Relaxed point defects in InGa3N4 (I-42m)

Each is one defect in a periodic cell, named by the atoms that it adds and removes. Nearby atoms may have rearranged, and its site needn't be the most stable one. Unless it was free, the lattice is the bulk crystal's, which may come from another functional.

In in place of one N atom (Ga30In11N39, charge -2), loosely relaxed in r2SCAN:
80
Lattice="4.6292 0 9.2005 -9.2584 4.6292 0 -4.6292 -9.2584 0" pbc="T T T"
In -4.649 -4.747 0.012
In -9.299 -4.586 0.019
Ga -6.89 2.333 0.006
N -10.324 -6.009 1.234
N -6.077 -5.759 1.232
N -3.466 -3.44 1.197
N -8.063 -3.326 1.216
N -1.317 -1.371 1.223
N -5.867 -1.243 1.209
N -10.405 -1.102 1.175
N -3.337 1.168 1.204
N -7.948 1.274 1.23
In -12.607 -3.347 1.265
Ga -2.347 -4.635 2.274
Ga -7.054 -4.549 2.335
Ga -9.283 -2.267 2.29
Ga -4.658 -2.345 2.294
Ga -2.287 -0.051 2.288
Ga -6.923 -0.001 2.303
Ga -4.511 2.23 2.324
Ga -9.236 2.302 2.289
Ga -4.941 -6.766 2.464
Ga -11.34 -4.867 2.477
N -8.174 -5.726 3.441
N -1.072 -3.576 3.351
N -5.76 -3.526 3.411
N -8.169 -1.052 3.391
N -3.559 -1.125 3.357
N -5.658 1.044 3.39
N -3.616 -5.587 3.45
N -10.177 -3.555 3.494
N 1.086 -1.206 3.485
N -1.226 1.052 3.498
In -2.365 -6.967 4.492
Ga -0.027 -4.635 4.59
In -6.972 -2.289 4.642
In -2.27 -2.323 4.554
Ga -4.59 -0.041 4.577
Ga -0.008 -0.016 4.566
In -6.899 2.245 4.64
Ga -9.194 -4.634 4.694
Ga -4.646 -4.548 4.659
In -2.349 2.33 4.724
N -3.592 -8.179 5.765
N -5.695 -5.674 5.845
N -1.119 -5.723 5.773
N -3.494 -3.509 5.803
N 1.044 -3.548 5.795
N -5.681 -1.054 5.797
N -1.069 -1.093 5.814
N -3.573 1.019 5.837
N -5.699 3.537 5.842
N -8.148 -3.552 5.886
Ga -4.529 -2.258 6.841
Ga 2.248 -0.003 6.841
Ga -6.935 0.054 6.825
Ga -4.611 -6.928 6.886
Ga -0.036 -6.944 6.878
Ga -2.32 -4.642 6.886
Ga -0.023 -2.343 6.897
Ga -2.272 -0.001 6.889
Ga -4.62 2.274 6.891
Ga -6.92 -4.603 6.957
N -5.723 -3.345 7.844
N -8.03 -1.135 7.806
N -1.351 -8.006 7.88
N -3.349 3.308 7.918
N -3.417 -5.845 7.98
N -1.24 -3.423 7.993
N 1.224 -1.266 7.961
N -3.339 -1.207 7.98
N -5.877 1.236 7.967
N -1.204 1.234 7.966
Ga -6.775 -2.12 8.921
In 4.46 -0.142 9.05
Ga -2.344 -6.949 9.185
Ga 2.249 -2.388 9.194
Ga -2.309 -2.323 9.195
In 0.01 -0.014 9.194
In -4.541 0.082 9.179

In in place of one N atom (Ga30In11N39, charge +3, atomic moments summing to 0.7 μB), loosely relaxed in r2SCAN:
80
Lattice="4.6292 0 9.2005 -9.2584 4.6292 0 -4.6292 -9.2584 0" pbc="T T T"
In -4.654 -4.607 0.015
Ga -2.324 -2.3 0
N -10.36 -6.04 1.145
N -6.016 -5.764 1.196
N -8.068 -3.362 1.188
N -3.413 -3.363 1.212
N -10.607 -1.304 1.173
N -5.881 -1.242 1.213
N -1.207 -1.239 1.225
N -8.009 1.228 1.211
N -3.335 1.181 1.197
In -12.14 -2.962 1.68
Ga -2.366 -4.556 2.293
Ga -7.038 -4.548 2.322
Ga -9.223 -2.3 2.276
Ga -4.657 -2.303 2.306
Ga -6.936 -0.012 2.293
Ga -2.315 -0.038 2.305
Ga -4.526 2.192 2.306
Ga -9.26 2.276 2.279
Ga -5.055 -6.713 2.507
Ga -11.289 -5.166 2.485
N -10.431 -3.561 3.308
N -1.074 -3.584 3.344
N -8.225 -5.702 3.387
N -3.577 -5.681 3.394
N -5.732 -3.547 3.386
N -8.204 -1.081 3.365
N -3.561 -1.091 3.381
N 1.075 -1.141 3.411
N -5.705 1.06 3.388
N -1.163 1.068 3.46
Ga -9.266 -4.651 4.639
Ga -4.661 -4.581 4.634
Ga -0.021 -4.645 4.582
In -6.954 -2.296 4.605
In -2.28 -2.312 4.561
Ga -4.627 -0.018 4.6
Ga 0.001 0.002 4.621
In -2.357 -6.924 4.685
In -6.929 2.242 4.681
In -2.405 2.318 4.689
N -3.555 -8.203 5.832
N -5.708 -5.716 5.802
N -1.079 -5.705 5.807
N -3.501 -3.555 5.773
N 1.029 -3.565 5.808
N -8.202 -3.548 5.803
N -5.714 -1.073 5.823
N -1.071 -1.089 5.803
N -5.716 3.55 5.835
N -3.596 1.048 5.855
Ga -4.524 -2.298 6.798
Ga -6.948 0.067 6.844
Ga -4.641 -6.956 6.892
Ga -0.031 -6.951 6.869
Ga -6.956 -4.655 6.856
Ga -2.31 -4.628 6.897
Ga -0.018 -2.314 6.908
Ga -2.305 -0.019 6.88
Ga 2.307 -0.013 6.925
Ga -4.64 2.31 6.921
N -5.762 -3.441 7.83
N -3.39 -5.885 7.945
N -8.07 -1.18 7.906
N -1.231 1.204 7.949
N -1.215 -8.015 8.001
N -1.251 -3.394 7.98
N 1.237 -1.251 7.978
N -3.389 -1.245 7.975
N -5.886 1.235 7.996
N -3.368 3.384 7.981
Ga -6.661 -2.082 8.674
Ga -2.341 -6.948 9.177
In -4.605 -4.65 9.168
Ga -2.312 -2.31 9.191
In -4.588 0.033 9.166
In -0.004 -0.018 9.193
Ga -2.299 2.254 9.151
In -4.611 4.612 9.192

In in place of one N atom (Ga30In11N39, charge +1, atomic moments summing to 0.7 μB), loosely relaxed in r2SCAN:
80
Lattice="4.6292 0 9.2005 -9.2584 4.6292 0 -4.6292 -9.2584 0" pbc="T T T"
In -9.265 -4.643 -0.001
In -4.66 -4.646 0.023
Ga -6.949 -2.32 0
Ga -2.33 -2.316 0.006
In -9.256 -0.008 0.013
In -4.622 -0.019 0.003
N -10.347 -6.054 1.196
N -6.051 -5.737 1.222
N -3.422 -3.38 1.209
N -8.084 -3.348 1.204
N -10.646 -1.338 1.186
N -5.877 -1.247 1.215
N -1.197 -1.239 1.204
N -8.009 1.211 1.212
N -3.33 1.178 1.204
In -12.381 -3.115 1.416
Ga -2.392 -4.599 2.309
Ga -7.055 -4.547 2.339
Ga -9.277 -2.329 2.313
Ga -4.658 -2.316 2.311
Ga -6.937 -0.02 2.303
Ga -2.286 -0.024 2.303
Ga -4.523 2.201 2.324
Ga -9.235 2.293 2.28
Ga -4.952 -6.71 2.473
Ga -11.295 -4.985 2.453
N -1.072 -3.577 3.321
N -8.2 -5.724 3.424
N -5.755 -3.525 3.406
N 1.095 -1.151 3.419
N -8.211 -1.077 3.368
N -3.546 -1.1 3.366
N -5.69 1.039 3.392
N -3.608 -5.584 3.473
N -10.274 -3.584 3.46
N -1.167 1.075 3.464
In -2.366 -6.939 4.573
Ga -0.029 -4.633 4.576
In -6.976 -2.288 4.625
In -2.268 -2.318 4.554
Ga -4.607 -0.031 4.591
Ga 0.005 0.003 4.592
In -6.911 2.263 4.644
Ga -9.227 -4.656 4.687
Ga -4.661 -4.545 4.665
In -2.365 2.311 4.694
N -3.558 -8.191 5.803
N -5.696 -5.706 5.822
N -1.104 -5.705 5.782
N -3.495 -3.516 5.795
N 1.036 -3.542 5.789
N -5.706 -1.059 5.817
N -1.067 -1.085 5.805
N -3.579 1.03 5.848
N -8.171 -3.554 5.864
N -5.7 3.529 5.865
Ga -4.512 -2.267 6.812
Ga -6.947 0.084 6.826
Ga -4.621 -6.952 6.89
Ga -0.049 -6.937 6.856
Ga -6.925 -4.655 6.887
Ga -2.317 -4.628 6.89
Ga -0.018 -2.316 6.904
Ga -2.292 -0.014 6.893
Ga 2.284 -0.005 6.888
Ga -4.626 2.269 6.919
N -5.717 -3.421 7.812
N -8.071 -1.139 7.848
N -1.27 -7.998 7.959
N -3.399 -5.868 7.959
N -1.247 -3.398 7.984
N 1.241 -1.253 7.976
N -3.379 -1.222 7.995
N -5.881 1.222 8.006
N -1.214 1.209 7.961
N -3.345 3.333 7.958
Ga -6.729 -2.132 8.659
In -4.656 4.576 9.065
Ga -2.342 -6.93 9.196
Ga -2.281 2.257 9.188

In in place of one N atom (Ga30In11N39, charge -1, atomic moments summing to 0.8 μB), loosely relaxed in r2SCAN:
80
Lattice="4.6292 0 9.2005 -9.2584 4.6292 0 -4.6292 -9.2584 0" pbc="T T T"
In -4.662 -4.694 0.012
In -9.282 -4.612 0.02
In -9.21 0.041 0.007
Ga -6.892 2.306 0.003
N -10.325 -6.029 1.229
N -6.071 -5.741 1.224
N -3.448 -3.412 1.198
N -8.072 -3.33 1.214
N -1.262 -1.314 1.2
N -10.493 -1.189 1.182
N -5.87 -1.244 1.208
N -7.968 1.248 1.22
N -3.331 1.171 1.198
In -3.33 -7.971 1.329
Ga -2.361 -4.618 2.283
Ga -7.059 -4.543 2.342
Ga -9.286 -2.296 2.309
Ga -4.658 -2.333 2.297
Ga -6.927 -0.008 2.302
Ga -2.282 -0.04 2.285
Ga -4.509 2.214 2.328
Ga -9.224 2.309 2.28
Ga -4.937 -6.714 2.472
Ga -11.281 -4.879 2.489
N -1.068 -3.567 3.331
N -8.175 -5.733 3.441
N -5.762 -3.517 3.41
N -8.184 -1.057 3.38
N -3.55 -1.117 3.354
N -5.665 1.035 3.391
N -3.612 -5.563 3.462
N -10.166 -3.568 3.521
N 1.103 -1.186 3.461
N -1.198 1.064 3.475
In -2.364 -6.962 4.497
Ga -0.029 -4.629 4.578
In -6.984 -2.287 4.639
In -2.27 -2.322 4.552
Ga -4.597 -0.048 4.582
Ga 0.001 -0.01 4.564
In -6.9 2.247 4.637
Ga -9.184 -4.653 4.716
Ga -4.654 -4.531 4.665
In -2.345 2.316 4.718
N -3.584 -8.179 5.764
N -5.692 -5.679 5.839
N -1.118 -5.712 5.766
N 1.043 -3.551 5.794
N -3.502 -3.499 5.81
N -5.695 -1.06 5.811
N -1.067 -1.088 5.805
N -3.572 1.011 5.835
N -8.146 -3.551 5.9
N -5.696 3.524 5.857
Ga -4.532 -2.258 6.848
Ga 2.249 -0.005 6.839
Ga -6.945 0.058 6.835
Ga -4.609 -6.936 6.883
Ga -0.049 -6.936 6.866
Ga -6.915 -4.624 6.944
Ga -2.323 -4.636 6.881
Ga -0.022 -2.333 6.892
Ga -2.278 -0.009 6.892
Ga -4.623 2.25 6.9
N -8.054 -1.139 7.835
N -1.349 -7.995 7.879
N -5.73 -3.369 7.859
N -3.345 3.298 7.922
N -3.412 -5.848 7.971
N -1.248 -3.408 7.983
N 1.228 -1.262 7.959
N -3.356 -1.207 7.99
N -5.881 1.222 7.986
N -1.205 1.227 7.962
Ga -6.788 -2.141 8.856
In -4.761 4.525 8.991
Ga -2.344 -6.939 9.184
Ga 2.27 -2.357 9.194
Ga -2.317 -2.32 9.197
In 0.01 -0.015 9.193
